Relaxed surfaces of Mn12Ge5 (I4/m)

Miller indices refer to the conventional cell with roughly a = 9.5 Å, c = 5.6 Å. A slab's termination, or an adsorbate's site, needn't be the most stable one. Unless it was free, the lattice is the bulk crystal's, which may come from another functional.

A (110) slab (20 Ge and 48 Mn atoms, net moment 56.9 μB), relaxed in r2SCAN with the first 24 atoms held:
68
Lattice="7.395 0 0 2.9599 10.5602 0 0 0 26.7822" pbc="T T F"
Ge 1.382 3.686 11.505
Ge 6.559 8.966 11.505
Mn 2.62 1.1 11.858
Mn 7.798 6.381 11.858
Mn 7.33 1.514 12.059
Mn 6.213 4.174 12.059
Mn 5.112 6.794 12.059
Mn 3.995 9.454 12.059
Ge 4.882 2.05 12.683
Ge 2.665 7.331 12.683
Mn 3.448 4.554 12.824
Mn 8.625 9.834 12.824
Mn 8.016 3.366 13.958
Mn 5.798 8.646 13.958
Ge 1.404 0.59 14.099
Ge 6.581 5.87 14.099
Mn 6.351 1.126 14.723
Mn 5.251 3.746 14.723
Mn 4.134 6.406 14.723
Mn 3.033 9.027 14.723
Mn 3.666 1.54 14.924
Mn 8.843 6.82 14.924
Ge 2.687 4.234 15.277
Ge 7.864 9.514 15.277
Mn 6.982 5.884 7.179
Mn 5.221 3.76 7.288
Ge 5.566 8.693 7.286
Ge 7.78 3.193 7.353
Mn 4.287 6.36 7.362
Mn 1.244 0.561 7.488
Mn 2.686 4.294 8.145
Ge 9.108 6.942 8.338
Mn 7.956 9.526 8.328
Ge 3.983 1.666 8.422
Mn 3.735 8.35 9.046
Mn 6.347 2.417 9.391
Mn 6.489 7.414 9.388
Mn 1.636 2.213 9.461
Mn 7.752 4.861 9.468
Mn 5.628 10.214 9.482
Ge 5.221 5.192 9.717
Ge 0.022 0.073 9.877
Mn 3.884 3.196 10.543
Mn 2.816 5.868 10.478
Mn 4.937 0.501 10.619
Mn 8.936 8.434 10.595
Mn 7.579 4.724 16.24
Mn 6.527 7.42 16.163
Mn 5.488 10.046 16.187
Mn 1.253 2.052 16.304
Ge 4.047 7.847 16.905
Ge 6.243 2.728 17.065
Mn 3.712 3.06 17.314
Mn 2.433 5.707 17.321
Mn 8.795 8.266 17.301
Mn 4.975 0.506 17.394
Mn 5.117 5.503 17.391
Mn 3.294 10.13 17.736
Ge 2.356 0.978 18.445
Ge 7.48 6.254 18.36
Mn 6.467 8.954 18.454
Mn 1.383 3.626 18.637
Mn 2.825 7.36 19.294
Mn 7.177 1.561 19.42
Ge 3.684 4.727 19.429
Mn 6.243 4.16 19.495
Ge 8.858 9.787 19.497
Mn 4.481 2.036 19.604

A (110) slab (20 Ge and 48 Mn atoms, net moment 57.2 μB), relaxed in r2SCAN with the first 34 atoms held:
68
Lattice="7.395 0 0 2.9599 10.5602 0 0 0 26.7822" pbc="T T F"
Mn 6.982 5.884 5.929
Mn 5.221 3.76 6.038
Ge 5.566 8.693 6.036
Ge 7.78 3.193 6.103
Mn 4.287 6.36 6.112
Mn 1.244 0.561 6.238
Mn 2.686 4.294 6.895
Ge 9.108 6.942 7.088
Mn 7.956 9.526 7.078
Ge 3.983 1.666 7.172
Mn 3.735 8.35 7.796
Mn 6.347 2.417 8.141
Mn 6.489 7.414 8.138
Mn 1.636 2.213 8.211
Mn 7.752 4.861 8.218
Mn 5.628 10.214 8.232
Ge 5.221 5.192 8.467
Ge 0.022 0.073 8.627
Mn 2.816 5.868 9.228
Mn 3.884 3.196 9.293
Mn 8.936 8.434 9.345
Mn 4.937 0.501 9.369
Ge 1.382 3.686 10.255
Ge 6.559 8.966 10.255
Mn 2.62 1.1 10.608
Mn 7.798 6.381 10.608
Mn 7.33 1.514 10.809
Mn 6.213 4.174 10.809
Mn 5.112 6.794 10.809
Mn 3.995 9.454 10.809
Ge 4.882 2.05 11.433
Ge 2.665 7.331 11.433
Mn 3.448 4.554 11.574
Mn 8.625 9.834 11.574
Mn 7.985 3.321 12.674
Mn 5.738 8.661 12.661
Ge 1.369 0.588 12.807
Ge 6.565 5.834 12.778
Mn 6.308 1.14 13.559
Mn 5.25 3.722 13.57
Mn 4.123 6.371 13.599
Mn 8.838 6.703 13.621
Mn 2.998 9.025 13.628
Mn 3.603 1.577 13.655
Ge 2.615 4.161 13.974
Ge 7.801 9.515 13.968
Mn 6.519 7.388 14.845
Mn 5.457 10.043 14.91
Mn 1.241 2.051 15.033
Mn 7.533 4.707 14.991
Ge 4.073 7.866 15.751
Ge 6.256 2.684 15.896
Mn 2.452 5.674 16.016
Mn 8.793 8.258 15.988
Mn 4.915 0.484 16.129
Mn 3.717 3.091 16.057
Mn 5.134 5.569 16.273
Mn 3.232 10.181 16.425
Ge 7.523 6.235 17.111
Ge 2.341 0.969 17.166
Mn 6.433 8.895 17.16
Mn 1.374 3.607 17.391
Mn 2.71 7.299 18.04
Mn 7.177 1.527 18.233
Ge 3.66 4.696 18.208
Ge 8.823 9.773 18.216
Mn 4.466 2.011 18.347
Mn 6.237 4.128 18.277

A (110) slab with N added as an adsorbate (20 Ge, 48 Mn and 1 N atoms, net moment 56.4 μB), relaxed in r2SCAN with the first 34 atoms held:
69
Lattice="7.395 0 0 2.9599 10.5602 0 0 0 26.7822" pbc="T T F"
Mn 6.982 5.884 5.929
Mn 5.221 3.76 6.038
Ge 5.566 8.693 6.036
Ge 7.78 3.193 6.103
Mn 4.287 6.36 6.112
Mn 1.244 0.561 6.238
Mn 2.686 4.294 6.895
Ge 9.108 6.942 7.088
Mn 7.956 9.526 7.078
Ge 3.983 1.666 7.172
Mn 3.735 8.35 7.796
Mn 6.347 2.417 8.141
Mn 6.489 7.414 8.138
Mn 1.636 2.213 8.211
Mn 7.752 4.861 8.218
Mn 5.628 10.214 8.232
Ge 5.221 5.192 8.467
Ge 0.022 0.073 8.627
Mn 2.816 5.868 9.228
Mn 3.884 3.196 9.293
Mn 8.936 8.434 9.345
Mn 4.937 0.501 9.369
Ge 1.382 3.686 10.255
Ge 6.559 8.966 10.255
Mn 2.62 1.1 10.608
Mn 7.798 6.381 10.608
Mn 7.33 1.514 10.809
Mn 6.213 4.174 10.809
Mn 5.112 6.794 10.809
Mn 3.995 9.454 10.809
Ge 4.882 2.05 11.433
Ge 2.665 7.331 11.433
Mn 3.448 4.554 11.574
Mn 8.625 9.834 11.574
Mn 7.979 3.335 12.67
Mn 5.743 8.677 12.668
Ge 1.381 0.586 12.808
Ge 6.553 5.833 12.778
Mn 6.326 1.134 13.558
Mn 5.241 3.707 13.554
Mn 4.126 6.358 13.639
Mn 8.832 6.677 13.611
Mn 2.995 9.007 13.6
Mn 3.632 1.551 13.666
Ge 2.622 4.147 13.969
Ge 7.803 9.539 13.99
Mn 6.527 7.397 14.837
Mn 5.453 10.056 14.937
Mn 1.299 2.066 14.995
Mn 7.496 4.71 14.996
Ge 4.073 7.913 15.754
Ge 6.294 2.611 15.886
Mn 2.45 5.679 15.993
Mn 8.798 8.261 15.978
Mn 3.768 3.118 16.084
Mn 4.854 0.493 16.226
Mn 5.143 5.628 16.34
Mn 3.186 10.282 16.392
Ge 7.544 6.223 17.131
Ge 2.297 0.988 17.203
Mn 6.404 8.86 17.156
Mn 1.334 3.57 17.325
Mn 2.741 7.3 18.019
Ge 3.593 4.769 18.183
Ge 8.847 9.679 18.18
Mn 7.016 1.491 18.34
Mn 6.184 4.135 18.364
Mn 4.241 2.114 18.51
N 5.867 2.566 19.281

A (110) slab (20 Ge and 48 Mn atoms, net moment 57.3 μB), relaxed in r2SCAN with the first 34 atoms held:
68
Lattice="7.395 0 0 2.9599 10.5602 0 0 0 26.7822" pbc="T T F"
Mn 6.982 5.884 5.929
Mn 5.221 3.76 6.038
Ge 5.566 8.693 6.036
Ge 7.78 3.193 6.103
Mn 4.287 6.36 6.112
Mn 1.244 0.561 6.238
Mn 2.686 4.294 6.895
Ge 9.108 6.942 7.088
Mn 7.956 9.526 7.078
Ge 3.983 1.666 7.172
Mn 3.735 8.35 7.796
Mn 6.347 2.417 8.141
Mn 6.489 7.414 8.138
Mn 1.636 2.213 8.211
Mn 7.752 4.861 8.218
Mn 5.628 10.214 8.232
Ge 5.221 5.192 8.467
Ge 0.022 0.073 8.627
Mn 2.816 5.868 9.228
Mn 3.884 3.196 9.293
Mn 8.936 8.434 9.345
Mn 4.937 0.501 9.369
Ge 1.382 3.686 10.255
Ge 6.559 8.966 10.255
Mn 2.62 1.1 10.608
Mn 7.798 6.381 10.608
Mn 7.33 1.514 10.809
Mn 6.213 4.174 10.809
Mn 5.112 6.794 10.809
Mn 3.995 9.454 10.809
Ge 4.882 2.05 11.433
Ge 2.665 7.331 11.433
Mn 3.448 4.554 11.574
Mn 8.625 9.834 11.574
Mn 7.977 3.337 12.674
Mn 5.737 8.664 12.662
Ge 1.373 0.592 12.806
Ge 6.56 5.833 12.78
Mn 6.32 1.133 13.569
Mn 5.251 3.709 13.562
Mn 4.131 6.357 13.635
Mn 8.84 6.681 13.62
Mn 2.995 9.009 13.6
Mn 3.62 1.563 13.658
Ge 2.612 4.16 13.967
Ge 7.802 9.521 13.971
Mn 6.521 7.396 14.837
Mn 5.447 10.049 14.911
Mn 1.279 2.081 15.012
Mn 7.496 4.705 15.02
Ge 4.059 7.906 15.751
Ge 6.289 2.615 15.899
Mn 3.758 3.127 16.044
Mn 2.448 5.674 16.012
Mn 8.79 8.259 15.986
Mn 4.864 0.479 16.149
Mn 5.126 5.646 16.33
Mn 3.186 10.253 16.364
Ge 7.532 6.241 17.132
Ge 2.33 0.975 17.158
Mn 6.414 8.876 17.154
Mn 1.396 3.586 17.403
Mn 2.713 7.293 18.043
Mn 6.248 4.116 18.245
Ge 3.666 4.701 18.222
Ge 8.827 9.767 18.201
Mn 7.176 1.513 18.28
Mn 4.445 2.041 18.348

A (110) slab with O added as an adsorbate (20 Ge, 48 Mn and 1 O atoms, net moment 56.7 μB), relaxed in r2SCAN with the first 34 atoms held:
69
Lattice="7.395 0 0 2.9599 10.5602 0 0 0 26.7822" pbc="T T F"
Mn 6.982 5.884 5.929
Mn 5.221 3.76 6.038
Ge 5.566 8.693 6.036
Ge 7.78 3.193 6.103
Mn 4.287 6.36 6.112
Mn 1.244 0.561 6.238
Mn 2.686 4.294 6.895
Ge 9.108 6.942 7.088
Mn 7.956 9.526 7.078
Ge 3.983 1.666 7.172
Mn 3.735 8.35 7.796
Mn 6.347 2.417 8.141
Mn 6.489 7.414 8.138
Mn 1.636 2.213 8.211
Mn 7.752 4.861 8.218
Mn 5.628 10.214 8.232
Ge 5.221 5.192 8.467
Ge 0.022 0.073 8.627
Mn 2.816 5.868 9.228
Mn 3.884 3.196 9.293
Mn 8.936 8.434 9.345
Mn 4.937 0.501 9.369
Ge 1.382 3.686 10.255
Ge 6.559 8.966 10.255
Mn 2.62 1.1 10.608
Mn 7.798 6.381 10.608
Mn 7.33 1.514 10.809
Mn 6.213 4.174 10.809
Mn 5.112 6.794 10.809
Mn 3.995 9.454 10.809
Ge 4.882 2.05 11.433
Ge 2.665 7.331 11.433
Mn 3.448 4.554 11.574
Mn 8.625 9.834 11.574
Mn 7.977 3.408 12.705
Mn 5.729 8.669 12.665
Ge 1.387 0.611 12.81
Ge 6.543 5.835 12.794
Mn 6.366 1.105 13.536
Mn 5.269 3.664 13.469
Mn 2.996 8.944 13.525
Mn 8.854 6.594 13.621
Mn 3.658 1.557 13.673
Mn 4.194 6.278 13.86
Ge 2.64 4.165 13.967
Ge 7.801 9.565 13.983
Mn 6.543 7.448 14.828
Mn 5.414 10.077 14.896
Mn 1.393 2.186 15.035
Mn 7.269 4.737 15.175
Ge 6.37 2.418 15.796
Ge 4.011 8.053 15.775
Mn 8.812 8.309 15.946
Mn 3.981 3.397 16.034
Mn 2.412 5.665 16.044
Mn 4.739 0.535 16.201
Mn 3.042 10.466 16.161
Mn 5.088 5.982 16.587
Ge 2.277 0.879 17.142
Mn 6.385 8.896 17.143
Ge 7.534 6.374 17.176
Mn 1.573 3.494 17.56
Mn 6.231 4.133 18.095
Mn 2.582 7.283 18.072
Ge 8.835 9.758 18.131
Mn 4.257 2.13 18.332
Ge 3.709 4.792 18.321
Mn 7.116 1.393 18.441
O 7.645 3.15 18.908
